Relaxed surfaces of Rh3PtH (Pm-3m)

Miller indices refer to the conventional cell with roughly a = 3.9 Å. A slab's termination, or an adsorbate's site, needn't be the most stable one. Unless it was free, the lattice is the bulk crystal's, which may come from another functional.

A (111) slab (4 H, 4 Pt and 12 Rh atoms), relaxed in RPBE with the first 11 atoms held:
20
Lattice="5.5781 0 0 2.789 4.8308 0 0 0 22.3104" pbc="T T F"
H 0 0 6.14
Pt 2.789 1.61 7.083
Rh 5.578 1.604 7.064
Rh 4.178 4.029 7.064
Rh 6.978 4.029 7.064
H 5.578 3.221 8.197
Pt 0 0 9.336
Rh 2.789 0 9.336
Rh 1.395 2.415 9.336
Rh 4.184 2.415 9.336
H 2.789 1.61 10.474
Pt 5.578 3.221 11.541
Rh 1.383 0.798 11.567
Rh 4.195 0.798 11.567
Rh 2.789 3.234 11.567
H 0 0 13.065
Pt 2.789 1.61 13.842
Rh 5.578 1.672 13.801
Rh 4.237 3.995 13.801
Rh 6.919 3.995 13.801

A (111) slab (4 H, 4 Pt and 12 Rh atoms), relaxed in RPBE with the first 14 atoms held:
20
Lattice="5.5781 0 0 2.789 4.8308 0 0 0 22.3104" pbc="T T F"
Pt 2.789 1.61 5.918
Rh 5.578 1.664 5.957
Rh 4.23 3.999 5.957
Rh 6.926 3.999 5.957
H 0 0 6.741
Rh 1.395 0.805 8.197
Rh 4.184 0.805 8.197
Rh 2.789 3.221 8.197
Pt 5.578 3.221 8.197
H 2.789 1.61 9.336
Pt 0 0 10.474
Rh 2.789 0 10.474
Rh 1.395 2.415 10.474
Rh 4.184 2.415 10.474
H 5.578 3.221 11.862
Pt 2.789 1.61 12.724
Rh 5.578 1.588 12.754
Rh 4.164 4.037 12.754
Rh 6.992 4.037 12.754
H 0 0 13.704

A (111) slab with CO added as an adsorbate (1 C, 4 H, 1 O, 4 Pt and 12 Rh atoms), relaxed in RPBE with the first 11 atoms held:
22
Lattice="5.5781 0 0 2.789 4.8308 0 0 0 22.3104" pbc="T T F"
H 0 0 6.14
Pt 2.789 1.61 7.083
Rh 5.578 1.604 7.064
Rh 4.178 4.029 7.064
Rh 6.978 4.029 7.064
H 5.578 3.221 8.197
Pt 0 0 9.336
Rh 2.789 0 9.336
Rh 1.395 2.415 9.336
Rh 4.184 2.415 9.336
H 2.789 1.61 10.474
Rh 1.39 0.802 11.548
Rh 4.205 0.79 11.58
Rh 2.787 3.247 11.58
Pt 5.598 3.232 11.579
H 0.004 0.002 12.955
Pt 2.785 1.608 13.818
Rh 5.569 1.645 13.799
Rh 4.209 4.001 13.799
Rh 6.922 3.996 14.02
C 6.924 3.998 15.858
O 6.93 4.001 17.017

A (111) slab with CO added as an adsorbate (1 C, 4 H, 1 O, 4 Pt and 12 Rh atoms), relaxed in RPBE with the first 14 atoms held:
22
Lattice="5.5781 0 0 2.789 4.8308 0 0 0 22.3104" pbc="T T F"
Pt 2.789 1.61 5.918
Rh 5.578 1.664 5.957
Rh 4.23 3.999 5.957
Rh 6.926 3.999 5.957
H 0 0 6.741
Rh 1.395 0.805 8.197
Rh 4.184 0.805 8.197
Rh 2.789 3.221 8.197
Pt 5.578 3.221 8.197
H 2.789 1.61 9.336
Pt 0 0 10.474
Rh 2.789 0 10.474
Rh 1.395 2.415 10.474
Rh 4.184 2.415 10.474
H 5.58 3.21 11.681
Rh 5.579 1.548 12.725
Pt 2.789 1.633 12.708
Rh 4.206 4.018 12.883
Rh 6.951 4.018 12.884
H 2.79 4.796 13.77
C 5.579 3.926 14.383
O 5.579 3.912 15.56

A (111) slab with CO added as an adsorbate (1 C, 4 H, 1 O, 4 Pt and 12 Rh atoms), relaxed in RPBE with the first 11 atoms held:
22
Lattice="5.5781 0 0 2.789 4.8308 0 0 0 22.3104" pbc="T T F"
H 0 0 6.14
Pt 2.789 1.61 7.083
Rh 5.578 1.604 7.064
Rh 4.178 4.029 7.064
Rh 6.978 4.029 7.064
H 5.578 3.221 8.197
Pt 0 0 9.336
Rh 2.789 0 9.336
Rh 1.395 2.415 9.336
Rh 4.184 2.415 9.336
H 2.789 1.61 10.474
Rh 1.378 0.795 11.57
Rh 4.2 0.795 11.57
Rh 2.789 3.239 11.57
Pt 5.578 3.22 11.568
H 2.789 4.83 12.968
Pt 2.789 1.61 13.786
Rh 5.578 1.65 13.886
Rh 4.219 4.005 13.887
Rh 6.938 4.005 13.887
C 5.579 3.219 15.298
O 5.579 3.219 16.485
